Relaxed surfaces of Sr3Si2Al10 (I4/mmm)

Miller indices refer to the conventional cell with roughly a = 4.4 Å, c = 33.0 Å. A slab's termination, or an adsorbate's site, needn't be the most stable one. Unless it was free, the lattice is the bulk crystal's, which may come from another functional.

A (001) slab (20 Al, 4 Si and 6 Sr atoms), relaxed in r2SCAN:
30
Lattice="6.3008 0 0 0 6.3008 0 0 0 31.6998" pbc="T T F"
Sr 0 0 7.844
Si 3.15 0 8.818
Si 0 3.15 8.823
Al 1.652 1.649 10.228
Al 4.649 1.649 10.228
Al 1.652 4.652 10.228
Al 4.649 4.652 10.228
Al 0 0 11.639
Al 3.15 3.15 11.822
Sr 3.15 0 12.993
Sr 0 3.15 12.973
Al 0 0 14.28
Al 3.15 3.15 14.397
Al 1.53 1.575 15.85
Al 4.771 1.575 15.85
Al 1.53 4.726 15.85
Al 4.771 4.726 15.85
Al 3.15 0 17.303
Al 0 3.15 17.42
Sr 0 0 18.727
Sr 3.15 3.15 18.707
Al 3.15 0 19.878
Al 0 3.15 20.061
Al 1.652 1.502 21.472
Al 4.649 1.502 21.472
Al 1.652 4.799 21.472
Al 4.649 4.799 21.472
Si 0 0 22.877
Si 3.15 3.15 22.882
Sr 0 3.15 23.856

A (001) slab (10 Al, 2 Si and 3 Sr atoms), relaxed in r2SCAN with the first 6 atoms held:
15
Lattice="4.4553 0 0 0 4.4553 0 0 0 30.465" pbc="T T F"
Sr 2.228 2.228 13.118
Al 0 0 14.369
Al 2.228 0 15.85
Al 0 2.228 15.85
Al 2.228 2.228 17.331
Sr 0 0 18.582
Sr 0 0 7.883
Si 2.228 2.228 8.808
Al 2.228 0 10.295
Al 0 2.228 10.295
Al 0 0 11.722
Al 2.228 2.228 19.891
Al 2.228 0 21.424
Al 0 2.228 21.424
Si 0 0 22.679

A (116) slab (40 Al, 8 Si and 12 Sr atoms), relaxed in r2SCAN:
60
Lattice="6.3008 0 0 0 18.8417 0 0 0 24.9785" pbc="T T F"
Al 0 3.095 7.726
Al 0 9.494 7.742
Si 0 15.834 7.939
Sr 3.15 10.764 8.216
Sr 3.15 4.378 8.269
Sr 3.15 16.976 8.336
Al 1.743 7.601 8.383
Al 4.558 7.601 8.383
Al 1.655 1.2 8.475
Al 4.646 1.2 8.475
Al 1.75 14.016 8.49
Al 4.551 14.016 8.49
Al 0 5.595 8.68
Al 0 11.99 8.786
Si 0 18.075 8.95
Al 3.15 1.846 10.6
Al 3.15 8.223 10.561
Si 3.15 14.498 10.684
Al 1.466 6.185 11.002
Al 4.835 6.185 11.002
Sr 0 3.055 11.133
Sr 0 9.357 11.081
Al 1.458 12.55 11.061
Al 4.843 12.55 11.061
Al 1.503 18.665 11.117
Al 4.798 18.665 11.117
Sr 0 15.621 11.165
Al 3.15 4.241 11.722
Al 3.15 10.61 11.682
Si 3.15 16.731 11.71
Al 0 0.33 13.297
Al 0 6.7 13.256
Si 0 13.051 13.268
Sr 3.15 7.886 13.845
Sr 3.15 14.161 13.813
Sr 3.15 1.583 13.898
Al 1.648 11.117 13.862
Al 4.653 11.117 13.862
Al 1.693 17.232 13.918
Al 4.608 17.232 13.918
Al 1.685 4.755 13.976
Al 4.616 4.755 13.976
Si 0 15.284 14.295
Al 0 2.717 14.418
Al 0 9.095 14.378
Si 3.15 11.707 16.029
Al 3.15 17.792 16.193
Al 3.15 5.345 16.298
Al 1.496 9.74 16.503
Al 4.805 9.74 16.503
Al 1.4 15.766 16.489
Al 4.9 15.766 16.489
Al 1.408 3.339 16.596
Al 4.893 3.339 16.596
Sr 0 12.806 16.643
Sr 0 6.563 16.709
Sr 0 0.177 16.762
Si 3.15 13.948 17.039
Al 3.15 1.447 17.236
Al 3.15 7.845 17.253

A (109) slab (40 Al, 8 Si and 12 Sr atoms), relaxed in r2SCAN:
60
Lattice="4.4553 0 0 -2.2277 25.8388 0 0 0 25.4043" pbc="T T F"
Al 0 7.399 7.533
Al 0 9.975 7.844
Al 2.228 16.195 7.844
Al 2.228 1.16 8.134
Al 2.228 18.723 8.199
Si 0 24.511 8.19
Sr 2.228 4.914 8.268
Sr 0 13.676 8.261
Sr 2.228 22.17 8.595
Al 2.227 11.133 8.662
Al 0 2.334 8.805
Al 2.228 8.409 8.967
Si 0 19.742 9.073
Al 0 17.076 9.222
Al 2.228 25.496 9.27
Al 0 6.897 10.245
Al 2.228 15.58 10.482
Al 0 4.215 10.725
Al 2.228 12.895 10.719
Al 0 23.964 10.708
Si 0 21.319 10.976
Sr 0 10.263 11.18
Sr 2.228 1.614 11.459
Sr 2.228 18.871 11.486
Al 2.228 7.718 11.582
Si 0 16.409 11.741
Al 0 13.798 11.878
Al 2.228 24.887 11.855
Al 2.228 5.066 11.999
Al 2.228 22.244 12.089
Al 2.228 12.148 13.316
Al 0 3.488 13.405
Al 2.228 9.506 13.549
Al 0 20.595 13.526
Si 0 17.984 13.663
Al 0 0.836 13.823
Sr 0 6.94 13.946
Sr 2.228 15.522 13.919
Sr 0 24.13 14.225
Si 0 13.073 14.428
Al 2.228 4.338 14.68
Al 0 10.429 14.697
Al 2.228 21.498 14.686
Al 2.228 18.812 14.923
Al 2.228 1.657 15.159
Al 2.228 8.896 16.135
Al 0 17.317 16.182
Si 0 14.651 16.332
Al 0 0.145 16.437
Al 2.228 6.22 16.599
Al 2.228 23.26 16.742
Sr 2.228 12.223 16.809
Sr 0 3.64 17.136
Sr 0 20.717 17.143
Si 0 9.881 17.214
Al 2.228 15.669 17.205
Al 0 7.394 17.27
Al 2.228 18.198 17.561
Al 0 24.418 17.56
Al 2.228 1.155 17.871

A (118) slab (50 Al, 10 Si and 15 Sr atoms), relaxed in r2SCAN with the first 28 atoms held:
75
Lattice="6.3008 0 0 3.1504 20.603 0 0 0 27.796" pbc="T T F"
Si 3.15 11.945 11.703
Sr 6.301 17.182 11.769
Al 6.301 1.839 11.854
Al 4.726 20.307 12.194
Al 7.876 20.307 12.194
Al 3.15 18.171 12.534
Sr 3.15 2.829 12.619
Si 6.301 8.065 12.685
Al 1.575 6.014 13.091
Al 4.726 6.014 13.091
Sr 3.15 9.042 13.44
Al 6.301 14.161 13.416
Al 6.301 3.922 13.464
Al 4.726 12.069 13.789
Al 7.876 12.069 13.789
Si 6.301 10.019 14.195
Sr 3.15 15.255 14.261
Al 6.301 20.515 14.346
Al 4.726 18.38 14.686
Al 7.876 18.38 14.686
Al 6.301 16.244 15.026
Sr 6.301 0.902 15.111
Si 3.15 6.138 15.177
Al 1.575 4.087 15.583
Al 4.726 4.087 15.583
Sr 6.301 7.115 15.932
Al 3.15 12.234 15.908
Al 3.15 1.995 15.957
Si 6.302 11.535 7.889
Al 6.301 7.568 8.248
Al 1.702 9.629 8.238
Al 4.601 9.629 8.238
Sr 3.151 12.584 8.373
Al 6.301 17.683 8.462
Al 4.656 15.681 8.859
Al 7.946 15.681 8.859
Si 6.301 13.652 9.078
Sr 3.15 18.883 9.153
Al 3.15 3.432 9.36
Al 1.417 1.451 9.657
Al 4.883 1.451 9.657
Al 6.301 20.025 9.808
Sr 6.301 4.625 9.909
Si 3.151 9.938 10.393
Al 1.508 7.85 10.473
Al 4.792 7.85 10.473
Al 3.15 5.755 10.827
Sr 6.302 10.842 11.009
Al 3.15 16.035 11.015
Al 4.777 13.96 11.269
Al 7.825 13.96 11.269
Al 4.796 10.169 16.376
Al 7.806 10.169 16.376
Si 3.15 8.156 16.529
Sr 6.3 13.382 16.724
Al 3.15 18.683 16.937
Al 4.797 16.525 17.259
Al 7.804 16.525 17.259
Al 3.15 14.391 17.412
Si 6.302 4.402 17.778
Sr 6.3 19.753 17.807
Al 1.552 2.322 18.038
Al 4.748 2.322 18.038
Sr 3.15 5.373 18.512
Al 6.3 0.253 18.6
Al 1.744 8.35 18.737
Al 4.556 8.351 18.737
Al 6.301 10.401 18.673
Si 6.3 6.473 19.091
Sr 3.15 11.569 19.328
Al 4.581 14.704 19.63
Al 8.02 14.704 19.629
Al 6.3 16.785 19.597
Al 6.3 12.74 20.005
Sr 3.15 17.752 20.108
